Relaxed structures: Fm-3m Cu(100) on Cmcm NiB(010)

5 cells of Cu(100) on 4 of NiB(010), with [031] along [100]; the film is strained by +4.9% and +3.0% in the plane and −6.0% along its normal. The learned potential PET-MAD placed the film on the substrate, for up to three pairs of terminations. DFT then relaxed up to 6 Å on each side of the interface, with the rest of the substrate held and the rest of the film rigid, and the same atoms of each slab alone.

The interface (B24Cu35Ni24), relaxed in r2SCAN+rVV10:
83
Lattice="5.8159 0 0 0 5.918 0 0 0 34.56" pbc="T T F"
Ni 0.002 0.741 6.761
Ni 2.91 0.741 6.761
Ni 0.002 3.7 6.761
Ni 2.91 3.7 6.761
B 1.454 2.22 7.171
B 4.362 2.22 7.171
B 1.454 5.179 7.171
B 4.362 5.179 7.171
B 1.455 0.741 8.199
B 4.363 0.741 8.199
B 1.455 3.7 8.199
B 4.363 3.7 8.199
Ni 2.906 2.22 8.808
Ni 5.814 2.22 8.808
Ni 2.906 5.179 8.808
Ni 5.814 5.179 8.808
Ni 1.452 0.74 10.296
Ni 4.359 0.74 10.296
Ni 1.452 3.699 10.296
Ni 4.359 3.699 10.296
B 0 2.219 10.858
B 2.908 2.219 10.858
B 0 5.178 10.858
B 2.908 5.178 10.858
B 2.907 0.74 11.856
B 5.815 0.741 11.856
B 2.907 3.7 11.856
B 5.815 3.698 11.856
Ni 1.455 2.221 12.441
Ni 4.361 2.219 12.441
Ni 1.451 5.18 12.438
Ni 4.364 5.178 12.438
Ni 2.901 0.741 13.924
Ni 5.811 0.749 13.925
Ni 0.005 3.692 13.925
Ni 2.915 3.7 13.924
B 1.456 2.214 14.532
B 4.361 2.228 14.533
B 1.445 5.176 14.513
B 4.372 5.184 14.513
B 1.445 0.733 15.541
B 4.351 0.745 15.532
B 1.466 3.698 15.533
B 4.371 3.71 15.541
Ni 0.001 2.221 16.033
Ni 2.908 2.221 16.021
Ni 0.001 5.18 16.012
Ni 2.908 5.182 15.992
Cu 1.425 0.37 17.672
Cu 4.023 0.75 17.654
Cu 1.802 3.698 17.657
Cu 4.389 4.081 17.67
Cu 0.001 2.231 18.364
Cu 2.91 5.191 19.464
Cu 1.878 1.641 19.647
Cu 0.552 4.133 19.646
Cu 5.264 0.338 19.653
Cu 3.944 2.824 19.653
Cu 0.003 2.235 21.216
Cu 3.523 1.014 21.297
Cu 2.295 3.455 21.295
Cu 4.612 4.58 21.3
Cu 1.208 5.805 21.299
Cu 5.236 0.459 22.956
Cu 1.746 1.643 22.956
Cu 4.073 2.826 22.956
Cu 0.583 4.01 22.956
Cu 2.91 5.193 22.956
Cu 3.491 1.052 24.602
Cu 0.001 2.235 24.602
Cu 2.327 3.419 24.602
Cu 4.654 4.603 24.602
Cu 1.164 5.786 24.602
Cu 5.234 0.459 26.284
Cu 1.745 1.642 26.284
Cu 4.071 2.826 26.284
Cu 0.581 4.01 26.284
Cu 2.908 5.193 26.284
Cu 3.488 1.051 27.899
Cu 5.815 2.235 27.899
Cu 2.325 3.418 27.899
Cu 4.652 4.602 27.899
Cu 1.162 5.785 27.899

The strained slab of Fm-3m Cu(100) alone (Cu35), relaxed in r2SCAN+rVV10:
35
Lattice="5.8159 0 0 0 5.918 0 0 0 23.04" pbc="T T F"
Cu 3.492 1.058 6.553
Cu 0.002 2.242 6.553
Cu 2.329 3.426 6.553
Cu 4.656 4.61 6.552
Cu 1.168 5.792 6.554
Cu 5.238 0.467 8.172
Cu 1.747 1.651 8.172
Cu 4.074 2.834 8.172
Cu 0.584 4.017 8.172
Cu 2.912 5.201 8.173
Cu 3.493 1.059 9.849
Cu 0.003 2.242 9.85
Cu 2.33 3.426 9.85
Cu 4.657 4.609 9.85
Cu 1.167 5.793 9.849
Cu 5.238 0.467 11.52
Cu 1.748 1.65 11.52
Cu 4.075 2.834 11.52
Cu 0.585 4.017 11.52
Cu 2.912 5.201 11.52
Cu 3.492 1.059 13.166
Cu 0.003 2.243 13.166
Cu 2.329 3.427 13.166
Cu 4.655 4.61 13.166
Cu 1.166 5.794 13.166
Cu 5.236 0.467 14.848
Cu 1.746 1.65 14.848
Cu 4.073 2.834 14.848
Cu 0.583 4.017 14.848
Cu 2.91 5.201 14.848
Cu 3.49 1.059 16.463
Cu 0.001 2.242 16.463
Cu 2.327 3.426 16.463
Cu 4.653 4.609 16.463
Cu 1.164 5.793 16.463
